Relaxed structures from a DFT study of the aqueous cleavage of the Si-O bond of Si-OH at a corner of the cage Si4O6, whose other corners bear H (a cluster model of SiO2) by HF2⁻; 3 further explicit waters

They can include metastable forms and fragments. Learned potentials proposed many of the starting structures.

The reactants' complex (2 F, 11 H, 10 O and 4 Si atoms, charge -1, singlet), relaxed in B3LYP-D4 in a continuum of water:
27
pbc="F F F"
O -2.18 -0.979 2.624
Si -2.907 0.414 2.084
O -3.291 0.109 0.506
Si -2.082 -0.376 -0.548
O -1.44 -1.712 0.204
Si -0.889 -1.555 1.755
O 0.179 -0.284 1.703
Si -0.357 1.18 1.113
O 0.747 2.328 1.12
O -1.682 1.535 2.033
O -0.951 0.821 -0.385
F 1.571 -2.32 -1.438
F -0.079 -1.095 -2.438
O 1.089 1.275 -2.835
O 2.788 -0.845 0.444
O 2.601 1.723 -0.584
H -4.037 0.833 2.901
H -2.627 -0.587 -1.875
H -0.314 -2.776 2.301
H 1.52 2.189 0.466
H 0.753 -1.728 -1.921
H 2.798 0.806 -0.267
H 1.605 1.176 -3.649
H 2.061 -0.714 1.078
H 2.382 -1.407 -0.258
H 0.638 0.404 -2.708
H 2.103 1.586 -1.429

The products' complex (2 F, 11 H, 10 O and 4 Si atoms, charge -1, singlet), relaxed in B3LYP-D4 in a continuum of water:
27
pbc="F F F"
O 1.281 0.995 -1.977
Si 1.681 -0.619 -1.865
O 3.154 -0.63 -1.089
Si 3.139 0.04 0.44
O 2.648 1.614 0.184
Si 1.142 1.767 -0.509
O 0.113 0.898 0.395
Si 0.268 -0.831 0.849
O -1.553 -2.682 -1.699
O 0.606 -1.297 -0.862
O 1.969 -0.696 1.273
F 0.216 -2.474 1.247
F -0.234 -0.426 2.412
O -1.568 2.414 1.933
O -3.152 1.09 0.151
O -1.591 -1.029 0.443
H 1.757 -1.248 -3.182
H 4.462 -0.015 1.06
H 0.757 3.168 -0.665
H -1.53 -3.622 -1.464
H -1.772 -1.649 -0.309
H -2.742 1.69 0.823
H -1.362 3.336 1.714
H -0.629 -2.357 -1.57
H -0.87 1.879 1.481
H -2.152 -0.208 0.3
H -4.039 0.893 0.486

An intermediate (2 F, 11 H, 10 O and 4 Si atoms, charge -1, singlet), relaxed in B3LYP-D4 in a continuum of water:
27
pbc="F F F"
O 2.268 0.577 -2.717
Si 2.577 1.7 -1.536
O 3.183 0.814 -0.262
Si 2.288 -0.461 0.318
O 2.005 -1.412 -1.009
Si 1.222 -0.639 -2.265
O -0.065 0.088 -1.593
Si -0.004 1.296 -0.223
O -1.669 1.419 -0.336
O 1.124 2.26 -1.034
O 0.84 0.176 0.762
F -0.092 2.389 1.066
F -1.5 -2.969 1.474
O -1.927 -2.035 -1.138
O -0.916 -0.935 2.603
O -2.935 0.775 2.043
H 3.493 2.745 -1.976
H 2.958 -1.178 1.397
H 0.928 -1.549 -3.367
H -2.562 1.1 1.19
H -1.683 -0.307 2.497
H -1.303 -1.29 -1.251
H -1.756 -2.371 -0.237
H -2.05 0.885 -1.049
H -1.251 -2.095 1.975
H -0.2 -0.541 2.053
H -2.975 1.556 2.616

An intermediate (2 F, 11 H, 10 O and 4 Si atoms, charge -1, singlet), relaxed in B3LYP-D4 in a continuum of water:
27
pbc="F F F"
O -1.477 2.475 0.406
Si -0.125 1.727 1.034
O -0.632 1.133 2.508
Si -1.874 0.024 2.413
O -3.119 0.872 1.694
Si -2.775 1.456 0.171
O -2.25 0.206 -0.71
Si -0.909 -0.872 -0.292
O 0.51 -1.966 -0.156
O 0.185 0.451 0.094
O -1.418 -1.126 1.373
F -1.796 -2.208 -0.834
F 2.358 -1.618 1.24
O 2.103 0.124 -2.503
O 3.561 0.256 -0.207
O -0.358 -0.655 -2.141
H 0.989 2.661 1.183
H -2.255 -0.468 3.736
H -3.918 2.166 -0.402
H -0.91 0.02 -2.57
H 0.605 -0.362 -2.264
H 0.288 -2.907 -0.211
H 2.594 -0.473 -3.088
H 1.431 -1.785 0.576
H 3.41 1.111 0.225
H 2.637 0.172 -1.666
H 3.143 -0.412 0.393
